Relaxed structures from a DFT study of CH2C(CH2)OH adsorbed on Ni(111)

They can include metastable forms and reference structures, such as a clean host or a free molecule. Learned potentials proposed many of the starting structures, and made any amorphous part.

A slab (C3H5Ni64O, net moment 38.7 μB), relaxed in rev-vdW-DF2 with the first 32 atoms held:
73
Lattice="9.8909 0 0 -4.9455 8.5658 0 0 0 22.5" pbc="T T F"
Ni 0 0 6
Ni 2.473 0 6
Ni 4.946 0 6
Ni 7.418 0 6
Ni -1.236 2.141 6
Ni 1.236 2.141 6
Ni 3.709 2.141 6
Ni 6.182 2.141 6
Ni -2.473 4.283 6
Ni 0 4.283 6
Ni 2.473 4.283 6
Ni 4.946 4.283 6
Ni -3.709 6.424 6
Ni -1.236 6.424 6
Ni 1.236 6.424 6
Ni 3.709 6.424 6
Ni 0 1.428 8.019
Ni 2.473 1.428 8.019
Ni 4.946 1.428 8.019
Ni 7.418 1.428 8.019
Ni -1.236 3.569 8.019
Ni 1.236 3.569 8.019
Ni 3.709 3.569 8.019
Ni 6.182 3.569 8.019
Ni -2.473 5.71 8.019
Ni 0 5.71 8.019
Ni 2.473 5.71 8.019
Ni 4.946 5.71 8.019
Ni -3.709 7.852 8.019
Ni -1.236 7.852 8.019
Ni 1.236 7.852 8.019
Ni 3.709 7.852 8.019
Ni 1.231 0.707 10.045
Ni 3.716 0.715 10.023
Ni 6.202 0.704 10.047
Ni 8.657 0.713 10.028
Ni 0.008 2.845 10.036
Ni 2.465 2.844 10.048
Ni 7.437 2.842 10.048
Ni 4.95 2.852 10.028
Ni -1.233 4.991 10.024
Ni 1.247 4.991 10.019
Ni 3.716 5.008 10.047
Ni 6.185 4.986 10.018
Ni -2.468 7.137 10.018
Ni 0.007 7.138 10.024
Ni 2.486 7.136 10.035
Ni 4.949 7.146 10.04
Ni 3.715 2.14 12.027
Ni 6.174 2.147 12.023
Ni -2.474 4.289 12.025
Ni 0.009 4.312 12.007
Ni 2.478 4.281 12.023
Ni 4.952 4.278 12.029
Ni -3.673 6.39 11.993
Ni -1.23 6.42 12.026
Ni 1.217 6.403 12.007
Ni -2.429 8.548 12.006
Ni -0.005 8.564 12.024
Ni 1.243 2.144 12.098
Ni -1.231 2.181 12.069
Ni 3.716 6.413 12.093
Ni -4.904 8.54 12.082
Ni 2.441 8.546 12.065
C 3.64 7.881 13.72
C -0.053 1.518 13.756
H 2.684 8.46 13.913
C 9.771 0.097 14.05
H -1.023 2.059 13.957
H 3.57 6.912 14.249
H 0.772 2.04 14.273
H -4.025 7.182 14.71
O -4.057 8.156 14.815

A slab (C3H5Ni64O, net moment 39 μB), relaxed in rev-vdW-DF2 with the first 32 atoms held:
73
Lattice="9.8909 0 0 -4.9455 8.5658 0 0 0 22.5" pbc="T T F"
Ni 0 0 6
Ni 2.473 0 6
Ni 4.946 0 6
Ni 7.418 0 6
Ni -1.236 2.141 6
Ni 1.236 2.141 6
Ni 3.709 2.141 6
Ni 6.182 2.141 6
Ni -2.473 4.283 6
Ni 0 4.283 6
Ni 2.473 4.283 6
Ni 4.946 4.283 6
Ni -3.709 6.424 6
Ni -1.236 6.424 6
Ni 1.236 6.424 6
Ni 3.709 6.424 6
Ni 0 1.428 8.019
Ni 2.473 1.428 8.019
Ni 4.946 1.428 8.019
Ni 7.418 1.428 8.019
Ni -1.236 3.569 8.019
Ni 1.236 3.569 8.019
Ni 3.709 3.569 8.019
Ni 6.182 3.569 8.019
Ni -2.473 5.71 8.019
Ni 0 5.71 8.019
Ni 2.473 5.71 8.019
Ni 4.946 5.71 8.019
Ni -3.709 7.852 8.019
Ni -1.236 7.852 8.019
Ni 1.236 7.852 8.019
Ni 3.709 7.852 8.019
Ni 1.242 0.705 10.021
Ni 3.716 0.707 10.025
Ni 6.186 0.709 10.022
Ni 8.66 0.708 10.019
Ni 0.009 2.853 10.018
Ni 2.477 2.863 10.036
Ni 4.947 2.857 10.027
Ni 7.423 2.852 10.028
Ni -1.234 4.998 10.017
Ni 6.184 4.996 10.023
Ni -2.466 7.135 10.029
Ni 4.936 7.128 10.043
Ni 1.246 5.009 10.058
Ni 3.706 5.007 10.059
Ni 0.022 7.126 10.051
Ni 2.472 7.121 10.064
Ni 0.016 0.009 12.012
Ni 2.475 0 12.027
Ni 4.941 0.013 12.017
Ni 7.427 0.042 11.992
Ni -1.231 2.145 12.027
Ni 1.231 2.126 12.015
Ni 3.72 2.125 12.02
Ni 6.186 2.147 12.025
Ni -2.472 4.28 12.025
Ni -0.029 4.256 11.991
Ni 4.969 4.273 12.015
Ni -3.696 6.423 12.018
Ni -1.242 6.418 12.021
Ni 2.483 4.234 12.053
Ni 1.216 6.442 12.2
Ni 3.733 6.455 12.158
C 3.47 6.551 14.124
C 2.157 5.953 14.168
C 0.918 6.648 14.19
H 1.275 4.213 14.288
O 2.19 4.577 14.331
H 3.5 7.598 14.445
H 0.951 7.707 14.464
H 4.258 5.935 14.572
H 0.039 6.113 14.563

A slab (C3H5Ni64O, net moment 38.9 μB), relaxed in rev-vdW-DF2 with the first 32 atoms held:
73
Lattice="9.8909 0 0 -4.9455 8.5658 0 0 0 22.5" pbc="T T F"
Ni 0 0 6
Ni 2.473 0 6
Ni 4.946 0 6
Ni 7.418 0 6
Ni -1.236 2.141 6
Ni 1.236 2.141 6
Ni 3.709 2.141 6
Ni 6.182 2.141 6
Ni -2.473 4.283 6
Ni 0 4.283 6
Ni 2.473 4.283 6
Ni 4.946 4.283 6
Ni -3.709 6.424 6
Ni -1.236 6.424 6
Ni 1.236 6.424 6
Ni 3.709 6.424 6
Ni 0 1.428 8.019
Ni 2.473 1.428 8.019
Ni 4.946 1.428 8.019
Ni 7.418 1.428 8.019
Ni -1.236 3.569 8.019
Ni 1.236 3.569 8.019
Ni 3.709 3.569 8.019
Ni 6.182 3.569 8.019
Ni -2.473 5.71 8.019
Ni 0 5.71 8.019
Ni 2.473 5.71 8.019
Ni 4.946 5.71 8.019
Ni -3.709 7.852 8.019
Ni -1.236 7.852 8.019
Ni 1.236 7.852 8.019
Ni 3.709 7.852 8.019
Ni 1.243 0.711 10.029
Ni 3.715 0.713 10.022
Ni 6.187 0.709 10.017
Ni 8.661 0.711 10.029
Ni 0.007 2.852 10.028
Ni 2.48 2.863 10.042
Ni 4.952 2.866 10.034
Ni 7.427 2.862 10.035
Ni -1.237 4.988 10.039
Ni 1.25 4.988 10.04
Ni 3.716 4.991 10.036
Ni 6.187 4.991 10.032
Ni -2.48 7.131 10.034
Ni 0.004 7.132 10.013
Ni 2.49 7.132 10.034
Ni 4.95 7.127 10.055
Ni 0.007 0.011 12.021
Ni 2.481 0.005 12.02
Ni 7.424 0.005 12.021
Ni -1.224 2.14 12.03
Ni 1.243 2.141 12.029
Ni 3.714 2.105 12.011
Ni 6.203 2.101 11.996
Ni 0.008 4.273 12.021
Ni -1.201 6.436 12.006
Ni 1.212 6.438 12.005
Ni 0.008 8.563 12.021
Ni -2.467 4.276 12.095
Ni 2.486 4.287 12.099
Ni 4.957 4.254 12.096
Ni -3.666 6.431 12.073
Ni 3.677 6.429 12.078
C 6.199 5.085 13.747
C 3.663 5.113 13.788
H 6.184 6.2 13.941
H 3.678 6.219 13.994
C 4.926 4.454 14.071
H 2.798 4.651 14.293
H 7.072 4.652 14.27
H 5.679 2.799 14.71
O 4.855 3.318 14.824

A slab (C3H5Ni64O, net moment 38.7 μB), relaxed in rev-vdW-DF2 with the first 32 atoms held:
73
Lattice="9.8909 0 0 -4.9455 8.5658 0 0 0 22.5" pbc="T T F"
Ni 0 0 6
Ni 2.473 0 6
Ni 4.946 0 6
Ni 7.418 0 6
Ni -1.236 2.141 6
Ni 1.236 2.141 6
Ni 3.709 2.141 6
Ni 6.182 2.141 6
Ni -2.473 4.283 6
Ni 0 4.283 6
Ni 2.473 4.283 6
Ni 4.946 4.283 6
Ni -3.709 6.424 6
Ni -1.236 6.424 6
Ni 1.236 6.424 6
Ni 3.709 6.424 6
Ni 0 1.428 8.019
Ni 2.473 1.428 8.019
Ni 4.946 1.428 8.019
Ni 7.418 1.428 8.019
Ni -1.236 3.569 8.019
Ni 1.236 3.569 8.019
Ni 3.709 3.569 8.019
Ni 6.182 3.569 8.019
Ni -2.473 5.71 8.019
Ni 0 5.71 8.019
Ni 2.473 5.71 8.019
Ni 4.946 5.71 8.019
Ni -3.709 7.852 8.019
Ni -1.236 7.852 8.019
Ni 1.236 7.852 8.019
Ni 3.709 7.852 8.019
Ni 1.242 0.713 10.025
Ni 3.716 0.714 10.019
Ni 6.191 0.722 10.04
Ni 8.654 0.712 10.035
Ni -0.009 2.845 10.048
Ni 4.962 2.85 10.046
Ni 2.477 2.858 10.023
Ni 7.427 2.855 10.03
Ni -1.245 4.983 10.048
Ni 1.242 4.994 10.028
Ni 3.728 4.986 10.049
Ni 6.184 4.987 10.035
Ni -2.465 7.133 10.024
Ni 0.008 7.129 10.018
Ni 2.478 7.15 10.047
Ni 4.946 7.133 10.018
Ni 1.257 2.139 12.025
Ni 3.683 2.128 12.007
Ni 0.023 4.288 12.024
Ni 2.481 4.283 12.027
Ni -1.219 6.432 12.026
Ni 1.244 6.42 12.029
Ni 3.718 6.423 12.023
Ni -3.702 6.456 12.007
Ni -4.908 8.545 12.008
Ni -0.018 8.534 11.994
Ni -2.461 8.563 12.027
Ni -1.186 2.122 12.066
Ni 6.162 2.116 12.084
Ni -2.462 4.325 12.069
Ni 4.957 4.287 12.098
Ni 2.483 8.554 12.091
C 7.494 1.47 13.72
C 6.253 3.679 13.763
H 8.453 2.042 13.913
H 7.225 4.214 13.964
C 6.313 2.258 14.054
H 7.558 0.498 14.245
H 5.431 4.204 14.28
H 5.263 0.78 14.71
O 5.302 1.754 14.817

A slab (C3H5Ni64O, net moment 38.7 μB), relaxed in rev-vdW-DF2 with the first 32 atoms held:
73
Lattice="9.8909 0 0 -4.9455 8.5658 0 0 0 22.5" pbc="T T F"
Ni 0 0 6
Ni 2.473 0 6
Ni 4.946 0 6
Ni 7.418 0 6
Ni -1.236 2.141 6
Ni 1.236 2.141 6
Ni 3.709 2.141 6
Ni 6.182 2.141 6
Ni -2.473 4.283 6
Ni 0 4.283 6
Ni 2.473 4.283 6
Ni 4.946 4.283 6
Ni -3.709 6.424 6
Ni -1.236 6.424 6
Ni 1.236 6.424 6
Ni 3.709 6.424 6
Ni 0 1.428 8.019
Ni 2.473 1.428 8.019
Ni 4.946 1.428 8.019
Ni 7.418 1.428 8.019
Ni -1.236 3.569 8.019
Ni 1.236 3.569 8.019
Ni 3.709 3.569 8.019
Ni 6.182 3.569 8.019
Ni -2.473 5.71 8.019
Ni 0 5.71 8.019
Ni 2.473 5.71 8.019
Ni 4.946 5.71 8.019
Ni -3.709 7.852 8.019
Ni -1.236 7.852 8.019
Ni 1.236 7.852 8.019
Ni 3.709 7.852 8.019
Ni 1.242 0.714 10.018
Ni 3.717 0.722 10.04
Ni 6.18 0.711 10.035
Ni 8.66 0.713 10.025
Ni 2.489 2.85 10.046
Ni 7.408 2.845 10.048
Ni 0.003 2.858 10.023
Ni 4.953 2.854 10.03
Ni -1.231 4.994 10.028
Ni 1.254 4.986 10.049
Ni 3.711 4.987 10.036
Ni 6.173 4.983 10.048
Ni -2.465 7.129 10.018
Ni 0.005 7.15 10.047
Ni 2.473 7.133 10.018
Ni 4.953 7.133 10.024
Ni -1.217 2.139 12.025
Ni 1.209 2.128 12.006
Ni -2.451 4.288 12.024
Ni 0.006 4.283 12.027
Ni -3.693 6.431 12.026
Ni -1.23 6.419 12.029
Ni 1.244 6.423 12.023
Ni 3.715 6.455 12.007
Ni -2.492 8.533 11.993
Ni 2.51 8.544 12.008
Ni -4.935 8.562 12.027
Ni 3.688 2.115 12.084
Ni 6.231 2.121 12.067
Ni 2.482 4.286 12.097
Ni 4.955 4.324 12.07
Ni 0.009 8.554 12.091
C 5.019 1.466 13.721
C 3.776 3.674 13.763
H 5.978 2.039 13.915
H 4.746 4.211 13.964
C 3.838 2.252 14.055
H 5.082 0.493 14.243
H 2.952 4.197 14.28
H 2.791 0.774 14.712
O 2.827 1.748 14.818
